Relaxed surfaces of Ni3CoCa2Si4 (P-4m2)

Miller indices refer to the conventional cell with roughly a = 4.0 Å, c = 9.7 Å. A slab's termination, or an adsorbate's site, needn't be the most stable one. Unless it was free, the lattice is the bulk crystal's, which may come from another functional.

A (001) slab (2 Ca, 1 Co, 3 Ni and 4 Si atoms), relaxed in RPBE with the first 5 atoms held:
10
Lattice="4.0011 0 0 0 4.0011 0 0 0 23.5836" pbc="T T F"
Si 0 2.001 6.413
Co 2.001 2.001 7.442
Ni 0 0 7.461
Si 2.001 0 8.617
Ca 0 2.001 9.9
Si 2.001 0 11.155
Ni 0 0 12.343
Ni 2.001 2.001 12.342
Si 0 2.001 13.564
Ca 2.001 0 14.707

A (001) slab with H added as an adsorbate (8 Ca, 4 Co, 1 H, 12 Ni and 16 Si atoms), relaxed in RPBE with the first 20 atoms held:
41
Lattice="8.0021 0 0 0 8.0021 0 0 0 23.5836" pbc="T T F"
Si 0 2.001 6.413
Si 4.001 2.001 6.413
Si 0 6.002 6.413
Si 4.001 6.002 6.413
Co 2.001 2.001 7.442
Co 6.002 2.001 7.442
Co 2.001 6.002 7.442
Co 6.002 6.002 7.442
Ni 0 0 7.461
Ni 4.001 0 7.461
Ni 0 4.001 7.461
Ni 4.001 4.001 7.461
Si 2.001 0 8.617
Si 6.002 0 8.617
Si 2.001 4.001 8.617
Si 6.002 4.001 8.617
Ca 0 2.001 9.9
Ca 4.001 2.001 9.9
Ca 0 6.002 9.9
Ca 4.001 6.002 9.9
Si 2.001 0 11.147
Si 6.002 0.001 11.148
Si 2.001 4.001 11.147
Si 6.002 4 11.148
Ni 4.001 0.005 12.349
Ni 4.001 3.996 12.349
Ni 1.997 6.002 12.347
Ni 6.007 6.002 12.348
Ni 2.012 2.001 12.353
Ni 5.988 2.001 12.354
Ni 0.001 4.013 12.355
Ni 0.001 7.99 12.355
Si -0.001 2.001 13.482
Si 4.001 2.001 13.598
Si 0 6.002 13.597
Si 4.002 6.002 13.556
Ca 2.015 4.015 14.698
Ca 5.989 4.012 14.7
Ca 2.015 7.988 14.698
Ca 5.989 7.991 14.7
H 7.998 2.001 15.183

A (001) slab with H added as an adsorbate (8 Ca, 4 Co, 1 H, 12 Ni and 16 Si atoms), relaxed in RPBE with the first 20 atoms held:
41
Lattice="8.0021 0 0 0 8.0021 0 0 0 23.5836" pbc="T T F"
Ca 2.001 0 6.355
Ca 6.002 0 6.355
Ca 2.001 4.001 6.355
Ca 6.002 4.001 6.355
Si 0 2.001 7.5
Si 4.001 2.001 7.5
Si 0 6.002 7.5
Si 4.001 6.002 7.5
Ni 0 0 8.722
Ni 4.001 0 8.722
Ni 2.001 2.001 8.722
Ni 6.002 2.001 8.722
Ni 0 4.001 8.722
Ni 4.001 4.001 8.722
Ni 2.001 6.002 8.722
Ni 6.002 6.002 8.722
Si 2.001 0 9.907
Si 6.002 0 9.907
Si 2.001 4.001 9.907
Si 6.002 4.001 9.907
Ca 0 2.001 11.165
Ca 4.001 2.001 11.154
Ca 0 6.002 11.159
Ca 4.001 6.002 11.16
Si 1.988 0.007 12.462
Si 6.014 0.007 12.462
Si 1.988 3.994 12.462
Si 6.014 3.994 12.462
Ni 0 0.03 13.641
Co 1.983 2.001 13.646
Co 6.02 2.001 13.646
Ni 0 3.971 13.641
Ni 4.001 4.003 13.603
Co 2.005 6.002 13.623
Co 5.997 6.002 13.623
Ni 4.001 8 13.603
Si 0 6.002 14.645
Si 4.001 2.001 14.652
Si 4.001 6.002 14.66
Si 0 2.001 14.857
H 0 2.001 16.371

A (001) slab with H added as an adsorbate (8 Ca, 4 Co, 1 H, 12 Ni and 16 Si atoms), relaxed in RPBE with the first 20 atoms held:
41
Lattice="8.0021 0 0 0 8.0021 0 0 0 23.5836" pbc="T T F"
Si 0 2.001 6.413
Si 4.001 2.001 6.413
Si 0 6.002 6.413
Si 4.001 6.002 6.413
Co 2.001 2.001 7.442
Co 6.002 2.001 7.442
Co 2.001 6.002 7.442
Co 6.002 6.002 7.442
Ni 0 0 7.461
Ni 4.001 0 7.461
Ni 0 4.001 7.461
Ni 4.001 4.001 7.461
Si 2.001 0 8.617
Si 6.002 0 8.617
Si 2.001 4.001 8.617
Si 6.002 4.001 8.617
Ca 0 2.001 9.9
Ca 4.001 2.001 9.9
Ca 0 6.002 9.9
Ca 4.001 6.002 9.9
Si 2.001 0.012 11.153
Si 6.002 0.024 11.171
Si 2.001 3.989 11.153
Si 6.002 3.977 11.171
Ni 2.001 6.002 12.301
Ni 6.002 6.002 12.275
Ni 0.011 0.051 12.35
Ni 3.99 0.051 12.35
Ni 2.001 2.001 12.378
Ni 6.002 2.001 12.382
Ni 0.011 3.951 12.35
Ni 3.99 3.951 12.35
Si 4.016 6.002 13.427
Si 7.988 6.002 13.427
Si 0.023 2.001 13.648
Si 3.978 2.001 13.648
Ca 6.002 0.011 14.65
Ca 6.002 3.991 14.65
Ca 2.001 4.149 14.808
Ca 2.001 7.855 14.808
H 2.001 6.002 16.132

A (001) slab with N added as an adsorbate (8 Ca, 4 Co, 1 N, 12 Ni and 16 Si atoms), relaxed in RPBE with the first 20 atoms held:
41
Lattice="8.0021 0 0 0 8.0021 0 0 0 23.5836" pbc="T T F"
Si 0 2.001 6.413
Si 4.001 2.001 6.413
Si 0 6.002 6.413
Si 4.001 6.002 6.413
Co 2.001 2.001 7.442
Co 6.002 2.001 7.442
Co 2.001 6.002 7.442
Co 6.002 6.002 7.442
Ni 0 0 7.461
Ni 4.001 0 7.461
Ni 0 4.001 7.461
Ni 4.001 4.001 7.461
Si 2.001 0 8.617
Si 6.002 0 8.617
Si 2.001 4.001 8.617
Si 6.002 4.001 8.617
Ca 0 2.001 9.9
Ca 4.001 2.001 9.9
Ca 0 6.002 9.9
Ca 4.001 6.002 9.9
Si 2.017 0.015 11.174
Si 5.985 0.015 11.174
Si 2.017 3.986 11.174
Si 5.985 3.986 11.174
Ni 0 0.073 12.308
Ni 0 3.928 12.308
Ni 2.077 6.002 12.31
Ni 5.925 6.002 12.31
Ni 4.001 0.002 12.401
Ni 2.004 2.001 12.397
Ni 5.998 2.001 12.397
Ni 4.001 3.999 12.401
Si 0 6.002 13.351
Si 4.001 2.001 13.613
Si 0 2.001 13.657
Si 4.001 6.002 13.66
Ca 1.836 4.163 14.777
Ca 6.166 4.163 14.777
Ca 1.836 7.841 14.777
Ca 6.166 7.841 14.777
N 0 6.002 15.094
